Relaxed crystal structures

Ti8FeRh3 (P4/mmm), relaxed in r2SCAN:
{"group": "P4/mmm", "cell": {"a": 3.038, "c": 19.459}, "sites": [["Ti", "2g", 0, 0, 0.1658], ["Ti", "2g", 0, 0, 0.3286], ["Ti", "2h", 0.5, 0.5, 0.0739], ["Ti", "2h", 0.5, 0.5, 0.4183], ["Fe", "1a", 0, 0, 0], ["Rh", "1b", 0, 0, 0.5], ["Rh", "2h", 0.5, 0.5, 0.2471]]}

Ti2FeB2 (Cmmm), relaxed in r2SCAN:
{"group": "Cmmm", "cell": {"a": 3.02, "b": 10.927, "c": 3.157}, "sites": [["Fe", "2a", 0, 0, 0], ["Ti", "4j", 0, 0.3668, 0.5], ["B", "4i", 0, 0.207, 0]]}

Ti4FeB6 (Cmmm), relaxed in r2SCAN:
{"group": "Cmmm", "cell": {"a": 3.021, "b": 21.41, "c": 3.197}, "sites": [["Fe", "2a", 0, 0, 0], ["Ti", "4j", 0, 0.432, 0.5], ["Ti", "4j", 0, 0.1886, 0.5], ["B", "4i", 0, 0.1054, 0], ["B", "4i", 0, 0.3523, 0], ["B", "4i", 0, 0.2705, 0]]}

Ti3FeB5 (Cmcm), relaxed in r2SCAN:
{"group": "Cmcm", "cell": {"a": 3.2, "b": 34.736, "c": 3.015}, "sites": [["Ti", "4c", 0, 0.4622, 0.25], ["Ti", "4c", 0, 0.6135, 0.25], ["Ti", "4c", 0, 0.3121, 0.25], ["Fe", "4c", 0, 0.2315, 0.25], ["B", "4c", 0, 0.0126, 0.25], ["B", "4c", 0, 0.063, 0.25], ["B", "4c", 0, 0.9118, 0.25], ["B", "4c", 0, 0.8613, 0.25], ["B", "4c", 0, 0.1646, 0.25]]}

Ti4FeB7 (Pmm2), relaxed in r2SCAN:
{"group": "Pmm2", "cell": {"a": 3.21, "b": 3.037, "c": 11.344}, "sites": [["Fe", "1a", 0, 0, 0], ["Ti", "1d", 0.5, 0.5, 0.1152], ["Ti", "1c", 0.5, 0, 0.3475], ["Ti", "1d", 0.5, 0.5, 0.578], ["Ti", "1c", 0.5, 0, 0.8114], ["B", "1a", 0, 0, 0.192], ["B", "1b", 0, 0.5, 0.27], ["B", "1b", 0, 0.5, 0.4242], ["B", "1a", 0, 0, 0.5018], ["B", "1a", 0, 0, 0.6564], ["B", "1b", 0, 0.5, 0.7339], ["B", "1b", 0, 0.5, 0.8865]]}

Ti3FeB5 (P-3m1), relaxed in r2SCAN:
{"group": "P-3m1", "cell": {"a": 3.005, "c": 22.081}, "sites": [["Fe", "2d", "1/3", "2/3", 0.0403], ["Ti", "2c", 0, 0, 0.1346], ["Ti", "2c", 0, 0, 0.2803], ["Ti", "2c", 0, 0, 0.4269], ["B", "2d", "1/3", "2/3", 0.2067], ["B", "2d", "1/3", "2/3", 0.7938], ["B", "2d", "1/3", "2/3", 0.3536], ["B", "2d", "1/3", "2/3", 0.6466], ["B", "2d", "1/3", "2/3", 0.5001]]}

Ti3FeB5 (Amm2), relaxed in r2SCAN:
{"group": "Amm2", "cell": {"a": 3.014, "b": 3.168, "c": 34.977}, "sites": [["Ti", "2b", 0.5, 0, 0.5381], ["Ti", "2a", 0, 0, 0.463], ["Ti", "2a", 0, 0, 0.6134], ["Ti", "2b", 0.5, 0, 0.3877], ["Ti", "2a", 0, 0, 0.3139], ["Ti", "2a", 0, 0, 0.2314], ["Fe", "2b", 0.5, 0, 0.6814], ["Fe", "2b", 0.5, 0, 0.7709], ["B", "2a", 0, 0, 0.0131], ["B", "2b", 0.5, 0, 0.988], ["B", "2a", 0, 0, 0.0632], ["B", "2b", 0.5, 0, 0.9379], ["B", "2b", 0.5, 0, 0.0882], ["B", "2a", 0, 0, 0.9129], ["B", "2b", 0.5, 0, 0.1386], ["B", "2a", 0, 0, 0.8627], ["B", "2a", 0, 0, 0.1648], ["B", "2b", 0.5, 0, 0.837]]}
